Relaxed structures from a DFT study of Co at the coincidence interface of Cu(111) with N-terminated TiN(111)

They can include metastable forms and reference structures, such as a clean host or a free molecule. Learned potentials proposed many of the starting structures, and made any amorphous part.

A slab (CoCu83N36Ti27, net moment 1.9 μB), relaxed in r2SCAN with the first 30 atoms held:
147
Lattice="7.5849 4.3791 0 -7.5849 4.3791 0 0 0 34.14" pbc="T T F"
Ti -0.851 1.46 12.562
Ti -3.37 2.925 12.562
Ti 1.687 2.925 12.562
Ti -5.908 4.39 12.562
Ti -0.851 4.39 12.562
Ti 4.206 4.39 12.562
Ti -3.38 5.839 12.562
Ti 1.677 5.839 12.562
Ti -0.842 7.304 12.562
N -5.062 2.925 13.506
N -0.005 2.925 13.506
N 5.052 2.925 13.506
N -0.005 0.006 13.638
N -2.534 1.465 13.649
N 2.523 1.465 13.649
N -2.534 4.385 13.638
N 2.523 4.385 13.638
N -0.005 5.844 13.649
Cu -1.256 0.756 15.253
Cu -2.558 2.927 15.253
Cu 2.499 2.927 15.253
Cu -6.316 5.093 15.253
Cu -3.784 5.134 15.253
Cu -1.259 5.093 15.253
Cu 1.273 5.135 15.253
Cu 3.798 5.093 15.253
Cu -0.029 7.306 15.253
Cu -5.062 2.925 15.401
Cu -0.005 2.925 15.401
Cu 5.052 2.925 15.401
N -0.005 0.006 6.501
N -2.534 1.466 6.5
N 2.523 1.466 6.501
N -5.062 2.925 6.501
N -0.005 2.925 6.502
N 5.051 2.925 6.501
N -2.534 4.385 6.501
N 2.523 4.385 6.501
N -0.005 5.845 6.501
Ti 0.837 1.466 7.309
Ti -1.691 2.925 7.309
Ti 3.366 2.925 7.308
Ti -4.219 4.385 7.309
Ti 0.838 4.385 7.309
Ti 5.894 4.385 7.309
Ti -1.691 5.845 7.309
Ti 3.366 5.845 7.309
Ti 0.838 7.305 7.308
N -0.849 1.464 8.846
N -3.375 2.925 8.846
N 1.681 2.925 8.846
N -5.905 4.385 8.846
N -0.848 4.385 8.846
N 4.208 4.385 8.846
N -3.377 5.844 8.845
N 1.68 5.844 8.846
N -0.847 7.304 8.846
Ti -0.004 0.005 9.991
Ti -2.533 1.464 9.992
Ti 2.524 1.464 9.992
Ti -5.061 2.924 9.993
Ti -0.005 2.924 9.993
Ti 5.052 2.924 9.993
Ti -2.533 4.384 9.992
Ti 2.524 4.384 9.991
Ti -0.005 5.844 9.992
N 0.838 1.465 11.236
N -1.69 2.924 11.236
N 3.366 2.924 11.236
N -4.219 4.384 11.236
N 0.838 4.384 11.236
N 5.894 4.384 11.236
N -1.69 5.844 11.236
N 3.366 5.844 11.236
N 0.838 7.303 11.236
Cu -0.005 0.005 17.307
Cu -2.533 4.384 17.307
Cu 2.523 4.384 17.308
Cu -1.281 2.196 17.353
Cu 1.265 2.184 17.354
Cu 3.775 2.196 17.353
Cu -5.054 4.395 17.353
Cu 0.002 4.395 17.353
Cu 5.059 4.395 17.353
Cu -1.263 6.563 17.353
Cu 1.247 6.574 17.353
Cu 3.793 6.563 17.353
Cu -2.534 1.465 19.422
Cu -0.007 1.46 19.408
Cu 2.523 1.465 19.422
Cu -6.329 3.657 19.406
Cu -3.793 3.656 19.408
Cu -1.273 3.657 19.407
Cu 1.263 3.656 19.407
Cu 3.784 3.657 19.407
Cu 6.32 3.656 19.408
Cu -2.536 5.839 19.407
Cu -0.006 5.844 19.422
Cu 2.522 5.839 19.407
Cu -1.267 0.736 21.48
Cu 1.26 0.735 21.479
Cu -5.06 2.925 21.47
Cu -2.531 2.926 21.479
Cu -0.004 2.925 21.469
Cu 2.525 2.926 21.478
Cu 5.053 2.926 21.47
Cu -3.795 5.115 21.48
Cu -1.269 5.115 21.479
Cu 1.262 5.115 21.478
Cu 3.788 5.114 21.479
Cu -0.003 7.305 21.479
Cu -0.004 0.004 23.543
Cu -3.796 2.196 23.541
Cu -1.265 2.197 23.543
Cu 1.259 2.196 23.541
Cu 3.787 2.197 23.543
Cu -5.061 4.383 23.541
Cu -2.534 4.386 23.543
Cu -0.004 4.384 23.541
Cu 2.525 4.385 23.544
Cu 5.054 4.385 23.541
Cu -1.27 6.575 23.541
Cu 1.261 6.572 23.543
Cu -2.528 1.468 25.6
Cu -0.002 1.464 25.603
Cu 2.528 1.464 25.602
Cu -6.321 3.655 25.601
Cu -3.793 3.657 25.602
Cu -1.268 3.657 25.603
Co 1.263 3.657 25.619
Cu 3.795 3.657 25.604
Cu 6.32 3.657 25.602
Cu -2.531 5.847 25.601
Cu -0.003 5.849 25.602
Cu 2.529 5.849 25.604
Cu -1.27 0.735 27.645
Cu 1.262 0.735 27.641
Cu -5.059 2.93 27.645
Cu -2.533 2.924 27.646
Cu -0.007 2.924 27.649
Cu 2.53 2.924 27.65
Cu 5.058 2.924 27.645
Cu -3.792 5.114 27.645
Cu -1.268 5.117 27.641
Cu 1.262 5.12 27.65
Cu 3.792 5.117 27.642
Cu -0.002 7.309 27.645

A slab (CoCu84N36Ti27, net moment 2.3 μB), relaxed in r2SCAN with the first 30 atoms held:
148
Lattice="7.5849 4.3791 0 -7.5849 4.3791 0 0 0 34.14" pbc="T T F"
Ti -0.851 1.46 12.562
Ti -3.37 2.925 12.562
Ti 1.687 2.925 12.562
Ti -5.908 4.39 12.562
Ti -0.851 4.39 12.562
Ti 4.206 4.39 12.562
Ti -3.38 5.839 12.562
Ti 1.677 5.839 12.562
Ti -0.842 7.304 12.562
N -5.062 2.925 13.506
N -0.005 2.925 13.506
N 5.052 2.925 13.506
N -0.005 0.006 13.638
N -2.534 1.465 13.649
N 2.523 1.465 13.649
N -2.534 4.385 13.638
N 2.523 4.385 13.638
N -0.005 5.844 13.649
Cu -1.256 0.756 15.253
Cu -2.558 2.927 15.253
Cu 2.499 2.927 15.253
Cu -6.316 5.093 15.253
Cu -3.784 5.134 15.253
Cu -1.259 5.093 15.253
Cu 1.273 5.135 15.253
Cu 3.798 5.093 15.253
Cu -0.029 7.306 15.253
Cu -5.062 2.925 15.401
Cu -0.005 2.925 15.401
Cu 5.052 2.925 15.401
Co 0.839 4.383 5.316
N 0 0.006 6.482
N -2.536 1.47 6.481
N 2.521 1.469 6.486
N 5.048 2.921 6.482
N 0.027 2.98 6.452
N -2.53 4.385 6.485
N 2.46 4.384 6.452
N 0.026 5.79 6.456
N 2.521 7.301 6.485
Ti 0.838 1.466 7.308
Ti -1.692 2.926 7.306
Ti 3.365 2.924 7.308
Ti -4.219 4.385 7.322
Ti 5.894 4.385 7.311
Ti -1.693 5.844 7.308
Ti 3.365 5.846 7.307
Ti 0.838 7.306 7.308
Ti 0.836 4.386 7.619
N -0.844 1.472 8.81
N -3.374 2.924 8.81
N 1.684 2.922 8.838
N -5.906 4.386 8.812
N -0.852 4.386 8.839
N 4.2 4.386 8.81
N -3.376 5.844 8.812
N 1.681 5.847 8.839
N -0.843 7.298 8.81
Ti -0.007 0.005 9.986
Ti -2.531 1.462 9.986
Ti 2.522 1.467 9.996
Ti -0.013 2.909 10.035
Ti 5.053 2.926 9.988
Ti -2.529 4.384 9.995
Ti 2.541 4.384 10.035
Ti -0.013 5.86 10.036
Ti 2.522 7.3 9.996
N 0.84 1.459 11.239
N -1.696 2.923 11.238
N 3.371 2.919 11.238
N -4.219 4.384 11.233
N 0.838 4.384 11.246
N 5.894 4.384 11.228
N -1.697 5.845 11.239
N 3.371 5.849 11.238
N 0.84 7.31 11.238
Cu -0.005 0.006 17.307
Cu -2.533 4.385 17.308
Cu 2.523 4.385 17.307
Cu -1.282 2.196 17.353
Cu 1.265 2.184 17.354
Cu 3.775 2.196 17.353
Cu -5.054 4.396 17.353
Cu 0.002 4.396 17.353
Cu 5.059 4.396 17.353
Cu -1.263 6.563 17.354
Cu 1.247 6.575 17.353
Cu 3.793 6.563 17.354
Cu -2.534 1.466 19.422
Cu -0.007 1.461 19.408
Cu 2.523 1.466 19.422
Cu -6.329 3.658 19.407
Cu -3.793 3.656 19.407
Cu -1.273 3.658 19.408
Cu 1.264 3.656 19.408
Cu 3.784 3.658 19.407
Cu 6.32 3.656 19.407
Cu -2.535 5.84 19.408
Cu -0.005 5.845 19.423
Cu 2.522 5.84 19.408
Cu -1.267 0.736 21.479
Cu 1.259 0.736 21.479
Cu -5.06 2.926 21.47
Cu -2.532 2.927 21.479
Cu -0.003 2.926 21.47
Cu 2.525 2.927 21.479
Cu 5.053 2.926 21.47
Cu -3.795 5.115 21.479
Cu -1.269 5.115 21.48
Cu 1.261 5.115 21.479
Cu 3.788 5.115 21.48
Cu -0.004 7.306 21.479
Cu -0.004 0.006 23.543
Cu -3.797 2.196 23.542
Cu -1.267 2.196 23.542
Cu 1.26 2.196 23.542
Cu 3.789 2.196 23.542
Cu -5.061 4.385 23.542
Cu -2.533 4.385 23.543
Cu -0.004 4.385 23.542
Cu 2.524 4.385 23.543
Cu 5.053 4.385 23.542
Cu -1.269 6.575 23.542
Cu 1.261 6.576 23.542
Cu -2.53 1.468 25.601
Cu -0.002 1.467 25.602
Cu 2.527 1.468 25.601
Cu -6.322 3.657 25.602
Cu -3.794 3.657 25.602
Cu -1.265 3.657 25.602
Cu 1.263 3.657 25.602
Cu 3.791 3.657 25.602
Cu 6.319 3.657 25.602
Cu -2.53 5.847 25.602
Cu -0.001 5.847 25.601
Cu 2.527 5.847 25.602
Cu -1.267 0.737 27.643
Cu 1.261 0.737 27.643
Cu -5.059 2.926 27.643
Cu -2.531 2.926 27.643
Cu -0.003 2.926 27.643
Cu 2.525 2.926 27.643
Cu 5.054 2.926 27.643
Cu -3.796 5.116 27.643
Cu -1.267 5.116 27.643
Cu 1.261 5.116 27.643
Cu 3.789 5.116 27.643
Cu -0.003 7.305 27.643

A slab (CoCu83N36Ti27, net moment 2 μB), relaxed in r2SCAN with the first 30 atoms held:
147
Lattice="7.5849 4.3791 0 -7.5849 4.3791 0 0 0 34.14" pbc="T T F"
Ti -0.851 1.46 12.562
Ti -3.37 2.925 12.562
Ti 1.687 2.925 12.562
Ti -5.908 4.39 12.562
Ti -0.851 4.39 12.562
Ti 4.206 4.39 12.562
Ti -3.38 5.839 12.562
Ti 1.677 5.839 12.562
Ti -0.842 7.304 12.562
N -5.062 2.925 13.506
N -0.005 2.925 13.506
N 5.052 2.925 13.506
N -0.005 0.006 13.638
N -2.534 1.465 13.649
N 2.523 1.465 13.649
N -2.534 4.385 13.638
N 2.523 4.385 13.638
N -0.005 5.844 13.649
Cu -1.256 0.756 15.253
Cu -2.558 2.927 15.253
Cu 2.499 2.927 15.253
Cu -6.316 5.093 15.253
Cu -3.784 5.134 15.253
Cu -1.259 5.093 15.253
Cu 1.273 5.135 15.253
Cu 3.798 5.093 15.253
Cu -0.029 7.306 15.253
Cu -5.062 2.925 15.401
Cu -0.005 2.925 15.401
Cu 5.052 2.925 15.401
N -0.006 0.007 6.501
N -2.534 1.466 6.501
N 2.522 1.466 6.502
N -5.062 2.926 6.501
N -0.005 2.926 6.503
N 5.051 2.926 6.501
N -2.534 4.385 6.501
N 2.523 4.385 6.501
N -0.006 5.845 6.501
Ti 0.837 1.466 7.31
Ti -1.691 2.925 7.309
Ti 3.365 2.925 7.309
Ti -4.219 4.385 7.309
Ti 0.837 4.385 7.309
Ti 5.894 4.385 7.309
Ti -1.691 5.845 7.309
Ti 3.365 5.845 7.309
Ti 0.837 7.305 7.308
N -0.849 1.465 8.846
N -3.376 2.925 8.846
N 1.681 2.925 8.846
N -5.905 4.385 8.846
N -0.848 4.386 8.846
N 4.208 4.386 8.846
N -3.377 5.844 8.846
N 1.68 5.844 8.846
N -0.847 7.304 8.846
Ti -0.005 0.005 9.992
Ti -2.533 1.464 9.992
Ti 2.524 1.464 9.992
Ti -5.061 2.924 9.993
Ti -0.005 2.924 9.993
Ti 5.052 2.924 9.993
Ti -2.533 4.384 9.992
Ti 2.524 4.384 9.992
Ti -0.005 5.844 9.992
N 0.838 1.465 11.236
N -1.69 2.924 11.236
N 3.366 2.924 11.236
N -4.219 4.384 11.236
N 0.837 4.384 11.236
N 5.894 4.384 11.236
N -1.69 5.844 11.237
N 3.366 5.844 11.236
N 0.838 7.304 11.236
Cu -0.004 0.008 17.307
Cu -2.532 4.387 17.308
Cu 2.525 4.387 17.307
Cu -1.281 2.198 17.353
Cu 1.266 2.187 17.353
Cu 3.776 2.199 17.353
Cu -5.054 4.398 17.353
Cu 0.003 4.398 17.352
Cu 5.06 4.398 17.353
Cu -1.262 6.566 17.354
Cu 1.248 6.578 17.354
Cu 3.794 6.566 17.354
Cu -2.532 1.471 19.423
Cu -0.004 1.465 19.407
Cu 2.525 1.47 19.422
Cu -6.327 3.663 19.408
Cu -3.791 3.662 19.407
Cu -1.27 3.663 19.407
Cu 1.266 3.662 19.406
Cu 3.787 3.663 19.407
Cu 6.322 3.661 19.407
Cu -2.534 5.845 19.407
Cu -0.003 5.849 19.422
Cu 2.524 5.844 19.407
Cu -1.264 0.743 21.479
Cu 1.263 0.742 21.48
Cu -5.057 2.931 21.47
Cu -2.529 2.934 21.48
Cu 0 2.933 21.47
Cu 2.528 2.933 21.477
Cu 5.056 2.933 21.471
Cu -3.793 5.122 21.48
Cu -1.268 5.123 21.477
Cu 1.264 5.121 21.478
Cu 3.791 5.122 21.48
Cu -0.001 7.312 21.48
Cu 0.001 0.014 23.543
Cu -3.792 2.203 23.543
Cu -1.262 2.206 23.542
Cu 1.264 2.206 23.539
Cu 3.793 2.204 23.542
Cu -5.057 4.389 23.541
Cu -2.531 4.396 23.545
Cu -0.005 4.397 23.536
Cu 2.527 4.394 23.541
Cu 5.058 4.395 23.543
Cu -1.267 6.585 23.544
Cu 1.265 6.581 23.543
Cu -2.519 1.478 25.603
Cu 0.007 1.476 25.601
Cu 2.529 1.469 25.596
Cu -6.317 3.659 25.603
Cu -3.79 3.665 25.603
Cu -1.264 3.669 25.602
Cu 1.256 3.671 25.591
Cu 3.796 3.668 25.601
Cu 6.326 3.668 25.604
Cu -2.527 5.858 25.61
Cu 0.001 5.856 25.601
Cu 2.536 5.852 25.605
Cu -1.259 0.745 27.645
Cu -5.053 2.933 27.647
Cu -2.524 2.941 27.643
Cu 0 2.927 27.645
Co 2.533 2.931 27.608
Cu -1.259 5.123 27.648
Cu 1.274 5.119 27.646
Cu 0.003 7.305 27.644
Cu 1.256 0.729 27.651
Cu 5.067 2.942 27.653
Cu -3.796 5.124 27.652
Cu 3.809 5.137 27.654

A slab (CoCu83N36Ti27, net moment 2.1 μB), relaxed in r2SCAN with the first 30 atoms held:
147
Lattice="7.5849 4.3791 0 -7.5849 4.3791 0 0 0 34.14" pbc="T T F"
Ti -0.851 1.46 12.562
Ti -3.37 2.925 12.562
Ti 1.687 2.925 12.562
Ti -5.908 4.39 12.562
Ti -0.851 4.39 12.562
Ti 4.206 4.39 12.562
Ti -3.38 5.839 12.562
Ti 1.677 5.839 12.562
Ti -0.842 7.304 12.562
N -5.062 2.925 13.506
N -0.005 2.925 13.506
N 5.052 2.925 13.506
N -0.005 0.006 13.638
N -2.534 1.465 13.649
N 2.523 1.465 13.649
N -2.534 4.385 13.638
N 2.523 4.385 13.638
N -0.005 5.844 13.649
Cu -1.256 0.756 15.253
Cu -2.558 2.927 15.253
Cu 2.499 2.927 15.253
Cu -6.316 5.093 15.253
Cu -3.784 5.134 15.253
Cu -1.259 5.093 15.253
Cu 1.273 5.135 15.253
Cu 3.798 5.093 15.253
Cu -0.029 7.306 15.253
Cu -5.062 2.925 15.401
Cu -0.005 2.925 15.401
Cu 5.052 2.925 15.401
Co 1.681 2.926 5.557
N 2.521 1.47 6.427
N -0.001 2.926 6.427
N 2.521 4.382 6.427
N 0.001 0.018 6.51
N -2.533 1.466 6.494
N -5.062 2.926 6.495
N 5.038 2.926 6.51
N -2.533 4.386 6.494
N 0.001 5.834 6.51
Ti -1.68 2.926 7.308
Ti -4.224 4.395 7.309
Ti 5.89 4.392 7.326
Ti -1.694 5.839 7.327
Ti 3.361 5.836 7.309
Ti 0.845 7.305 7.327
Ti 0.815 1.428 7.397
Ti 3.41 2.926 7.397
Ti 0.815 4.424 7.397
N -0.847 1.467 8.821
N -3.375 2.926 8.82
N 1.681 2.926 8.838
N -5.904 4.388 8.821
N -0.847 4.384 8.821
N 4.206 4.386 8.821
N -3.379 5.845 8.821
N 1.681 5.842 8.821
N -0.847 7.305 8.836
Ti -2.533 1.465 9.992
Ti 2.522 1.466 10.014
Ti -5.061 2.925 9.994
Ti -0.003 2.925 10.015
Ti 5.055 2.925 10.005
Ti -2.533 4.384 9.992
Ti 2.522 4.383 10.014
Ti 7.578 4.381 10.004
Ti -0.007 5.848 10.004
N 0.837 1.464 11.24
N -1.693 2.924 11.232
N 3.367 2.925 11.239
N -4.217 4.381 11.233
N 0.837 4.385 11.239
N 5.893 4.385 11.236
N -1.691 5.843 11.237
N 3.368 5.847 11.233
N 0.84 7.304 11.236
Cu -0.006 0.005 17.307
Cu -2.534 4.384 17.306
Cu 2.523 4.384 17.308
Cu -1.283 2.195 17.353
Cu 1.264 2.184 17.354
Cu 3.774 2.196 17.354
Cu -5.055 4.396 17.353
Cu 0.002 4.395 17.353
Cu 5.058 4.395 17.354
Cu -1.264 6.563 17.353
Cu 1.246 6.575 17.352
Cu 3.792 6.563 17.353
Cu -2.536 1.466 19.422
Cu -0.008 1.46 19.408
Cu 2.522 1.466 19.425
Cu -6.33 3.659 19.406
Cu -3.793 3.658 19.407
Cu -1.272 3.657 19.406
Cu 1.264 3.656 19.41
Cu 3.783 3.657 19.41
Cu 6.319 3.655 19.407
Cu -2.535 5.84 19.408
Cu -0.004 5.844 19.422
Cu 2.521 5.84 19.408
Cu -1.271 0.734 21.475
Cu 1.258 0.738 21.481
Cu -5.06 2.93 21.466
Cu -2.532 2.927 21.476
Cu -0.003 2.924 21.472
Cu 2.524 2.927 21.486
Cu 5.051 2.925 21.472
Cu -3.795 5.117 21.481
Cu -1.266 5.114 21.475
Cu 1.263 5.115 21.481
Cu 3.785 5.115 21.481
Cu -0.004 7.307 21.476
Cu -0.007 0.009 23.538
Cu -3.799 2.2 23.537
Cu -1.267 2.194 23.537
Cu -5.06 4.395 23.541
Cu -2.528 4.388 23.538
Cu 0.004 4.382 23.541
Cu 5.047 4.382 23.541
Cu -1.267 6.573 23.537
Cu 1.265 6.579 23.537
Cu 1.263 2.199 23.551
Cu 3.788 2.199 23.552
Cu 2.525 4.384 23.553
Cu -2.531 1.465 25.586
Cu 0.007 1.473 25.598
Cu 2.527 1.492 25.637
Cu 1.283 3.646 25.638
Cu 3.77 3.646 25.636
Cu -6.321 3.66 25.588
Cu -3.797 3.659 25.588
Cu -1.263 3.658 25.588
Cu 6.316 3.659 25.587
Cu -0.002 5.844 25.587
Cu 2.526 5.837 25.598
Cu -2.539 5.851 25.598
Cu -1.271 0.735 27.634
Cu -5.06 2.93 27.637
Cu -2.532 2.927 27.642
Cu -0.027 2.925 27.608
Cu -6.338 5.096 27.608
Cu -3.783 5.096 27.61
Cu -1.266 5.114 27.637
Cu 1.25 5.138 27.61
Cu 3.799 5.138 27.607
Cu -2.508 7.304 27.608
Cu -0.004 7.306 27.642
